Relaxed structures: P-6m2 MoP(0001) on Fm-3m SnF3(111)

8 cells of MoP(0001) on 2 of SnF3(111), with [1-210] along [1-10]; the film is strained by −4.9% and −4.9% in the plane and +3.0% along its normal. The learned potential PET-MAD placed the film on the substrate, for up to three pairs of terminations. DFT then relaxed up to 6 Å on each side of the interface, with the rest of the substrate held and the rest of the film rigid, and the same atoms of each slab alone.

The interface (48 F, 32 Mo, 32 P and 16 Sn atoms), relaxed in r2SCAN+rVV10:
128
Lattice="-3.0698 5.317 0 -9.2093 -5.317 0 0 0 44.8" pbc="T T F"
F -5.465 0.434 6.753
Sn -9.877 1.341 6.846
F -11.104 -0.727 7.247
F -9.319 -3.761 7.448
F -8.129 0.202 7.602
F -6.341 -2.018 7.805
Sn -6.273 -0.081 8.401
F -1.618 -0.862 8.574
Sn -9.118 -5.261 8.722
F -10.35 1.04 8.923
F -6.357 1.784 9.117
F -4.554 -0.472 9.325
F -7.156 -0.656 10.045
F -2.325 4.027 9.982
F -9.739 -4.166 10.226
Sn -3.067 -1.725 10.566
Sn -9.261 -1.841 10.7
F -7.542 -2.735 12.035
F -4.737 -2.735 12.035
F -9.209 0.153 12.035
F -3.07 0.153 12.035
F -4.472 2.582 12.035
F -1.667 2.582 12.035
Sn -6.14 -3.545 13.18
Sn -3.07 1.772 13.18
F -7.542 -4.354 14.325
F -6.139 -1.925 14.325
F -7.807 0.963 14.325
F -4.472 0.963 14.325
F -1.667 0.963 14.325
F -3.07 3.392 14.325
Sn -6.139 0 15.687
Sn 0 0 15.687
F -9.209 -3.391 17.048
F -10.612 -0.963 17.048
F -7.807 -0.963 17.048
F -4.472 -0.963 17.048
F -1.667 -0.963 17.048
F -6.14 1.926 17.048
Sn -9.209 -1.772 18.193
Sn -3.07 -1.772 18.193
F -10.612 -2.582 19.338
F -7.807 -2.582 19.338
F -4.472 -2.582 19.338
F -9.209 -0.153 19.338
F -3.07 -0.153 19.338
F -4.737 2.735 19.338
Sn -6.219 -3.578 20.667
Sn -2.97 1.728 20.717
F -5.981 -1.662 21.845
F -4.699 0.715 21.923
F -7.528 0.707 21.961
F -1.503 0.766 21.991
F -7.976 -3.57 22.11
F -2.757 4.643 22.738
F -10.17 -2.245 22.926
Sn -6.113 -0.102 23.01
Sn -9.313 -4.051 23.519
Sn -2.886 3.06 24.039
F -7.482 -0.985 24.177
F -4.727 -0.932 24.18
F -6.172 1.507 24.191
F -4.84 4.202 24.234
F -9.909 0.376 24.591
Mo -9.256 -3.735 26.306
Mo -7.678 -1.068 26.318
Mo -4.636 -1.037 26.313
Mo -10.742 -0.907 26.276
Mo -9.33 1.494 26.3
Mo -6.161 1.592 26.308
Mo -3.108 1.613 26.321
Mo -4.671 4.3 26.26
P -7.708 -2.827 27.811
P -6.161 -0.162 27.814
P -3.109 -0.17 27.818
P -7.73 2.48 27.77
P -4.65 2.527 27.795
P -1.57 2.545 27.776
P -3.119 5.147 27.809
P -9.191 -0.182 27.865
Mo -9.251 -3.702 29.516
Mo -7.693 -1.054 29.535
Mo -4.635 -1.056 29.521
Mo -10.782 -1.043 29.523
Mo -9.239 1.616 29.527
Mo -6.176 1.618 29.518
Mo -3.105 1.62 29.516
Mo -4.642 4.274 29.527
P -3.106 -0.153 31.149
P -4.638 2.498 31.149
P -1.57 2.5 31.148
P -7.711 -2.823 31.157
P -9.24 -0.159 31.157
P -6.165 -0.154 31.153
P -7.705 2.499 31.152
P -3.104 5.163 31.153
Mo -9.243 -3.703 32.805
Mo -10.778 -1.045 32.805
Mo -7.708 -1.045 32.805
Mo -4.638 -1.045 32.805
Mo -9.243 1.614 32.805
Mo -6.173 1.614 32.805
Mo -3.104 1.614 32.805
Mo -4.638 4.272 32.805
P -7.709 -2.817 34.461
P -9.244 -0.158 34.461
P -6.174 -0.158 34.461
P -3.104 -0.158 34.461
P -7.709 2.5 34.461
P -4.639 2.5 34.461
P -1.569 2.5 34.461
P -3.104 5.159 34.461
Mo -9.245 -3.705 36.07
Mo -10.78 -1.046 36.07
Mo -7.71 -1.046 36.07
Mo -4.64 -1.046 36.07
Mo -9.245 1.612 36.07
Mo -6.175 1.612 36.07
Mo -3.105 1.612 36.07
Mo -4.64 4.271 36.07
P -7.71 -2.819 37.754
P -9.245 -0.16 37.754
P -6.175 -0.16 37.754
P -3.105 -0.16 37.754
P -7.71 2.498 37.754
P -4.64 2.498 37.754
P -1.57 2.498 37.754
P -3.105 5.157 37.754

The strained slab of P-6m2 MoP(0001) alone (32 Mo and 32 P atoms), relaxed in r2SCAN+rVV10:
64
Lattice="-3.0698 5.317 0 -9.2093 -5.317 0 0 0 25.6" pbc="T T F"
Mo -9.218 -3.462 7.066
Mo -6.149 -3.462 7.066
Mo -10.753 -0.804 7.066
Mo -7.684 -0.804 7.066
Mo -4.614 -0.804 7.066
Mo -1.544 -0.804 7.066
Mo -6.149 1.855 7.066
Mo -3.079 1.855 7.066
P -9.219 -5.235 8.538
P -10.754 -2.576 8.538
P -7.684 -2.576 8.538
P -4.614 -2.576 8.538
P -9.219 0.082 8.538
P -6.149 0.082 8.538
P -3.079 0.082 8.538
P -4.614 2.741 8.538
Mo -9.221 -3.464 10.252
Mo -6.152 -3.464 10.252
Mo -10.756 -0.805 10.252
Mo -7.686 -0.805 10.252
Mo -4.617 -0.805 10.252
Mo -1.547 -0.805 10.252
Mo -6.152 1.853 10.252
Mo -3.082 1.853 10.252
P -9.22 -5.236 11.882
P -10.755 -2.577 11.882
P -7.686 -2.577 11.882
P -4.616 -2.577 11.882
P -9.22 0.081 11.882
P -6.151 0.081 11.882
P -3.081 0.081 11.882
P -4.616 2.74 11.882
Mo -9.221 -3.464 13.536
Mo -6.152 -3.464 13.536
Mo -10.756 -0.805 13.536
Mo -7.687 -0.805 13.536
Mo -4.617 -0.805 13.536
Mo -1.547 -0.805 13.536
Mo -6.152 1.853 13.536
Mo -3.082 1.853 13.536
P -9.222 -5.236 15.192
P -10.757 -2.577 15.192
P -7.687 -2.577 15.192
P -4.617 -2.577 15.192
P -9.222 0.081 15.192
P -6.152 0.081 15.192
P -3.083 0.081 15.192
P -4.617 2.74 15.192
Mo -9.223 -3.465 16.801
Mo -6.153 -3.465 16.801
Mo -10.758 -0.807 16.801
Mo -7.688 -0.807 16.801
Mo -4.618 -0.807 16.801
Mo -1.549 -0.807 16.801
Mo -6.153 1.852 16.801
Mo -3.084 1.852 16.801
P -9.223 -5.238 18.485
P -10.758 -2.579 18.485
P -7.688 -2.579 18.485
P -4.618 -2.579 18.485
P -9.223 0.079 18.485
P -6.153 0.079 18.485
P -3.083 0.079 18.485
P -4.618 2.738 18.485

The strained slab of P-6m2 MoP(0001) alone (32 Mo and 32 P atoms), relaxed in r2SCAN+rVV10:
64
Lattice="-3.0698 5.317 0 -9.2093 -5.317 0 0 0 25.6" pbc="T T F"
P -8.618 -4.905 7
P -10.152 -2.247 7
P -7.083 -2.247 7
P -4.013 -2.247 7
P -8.618 0.412 7
P -5.548 0.412 7
P -2.478 0.412 7
P -4.013 3.07 7
Mo -7.083 -4.019 8.739
Mo -8.618 -1.361 8.739
Mo -5.548 -1.361 8.739
Mo -2.479 -1.361 8.739
Mo -7.083 1.297 8.739
Mo -4.013 1.297 8.739
Mo -0.944 1.298 8.739
Mo -2.478 3.956 8.739
P -8.616 -4.904 10.398
P -10.151 -2.246 10.398
P -7.081 -2.246 10.398
P -4.011 -2.246 10.398
P -8.616 0.413 10.398
P -5.546 0.413 10.398
P -2.476 0.413 10.398
P -4.011 3.071 10.398
Mo -7.08 -4.018 12.052
Mo -8.615 -1.359 12.052
Mo -5.545 -1.359 12.052
Mo -2.476 -1.359 12.052
Mo -7.08 1.299 12.052
Mo -4.011 1.299 12.052
Mo -0.941 1.299 12.052
Mo -2.476 3.958 12.052
P -8.617 -4.905 13.708
P -10.152 -2.247 13.708
P -7.082 -2.247 13.708
P -4.012 -2.247 13.708
P -8.617 0.412 13.708
P -5.547 0.412 13.708
P -2.477 0.412 13.708
P -4.012 3.07 13.708
Mo -7.083 -4.019 15.326
Mo -8.618 -1.36 15.326
Mo -5.548 -1.36 15.326
Mo -2.479 -1.36 15.326
Mo -7.083 1.298 15.326
Mo -4.013 1.298 15.326
Mo -0.944 1.298 15.326
Mo -2.479 3.957 15.326
P -8.618 -4.903 17.006
P -10.153 -2.245 17.006
P -7.083 -2.245 17.006
P -4.013 -2.245 17.006
P -8.618 0.414 17.006
P -5.548 0.414 17.006
P -2.479 0.414 17.006
P -4.013 3.072 17.006
Mo -7.083 -4.016 18.484
Mo -8.618 -1.358 18.484
Mo -5.548 -1.358 18.484
Mo -2.478 -1.358 18.484
Mo -7.083 1.301 18.484
Mo -4.013 1.301 18.484
Mo -0.943 1.301 18.484
Mo -2.478 3.959 18.484
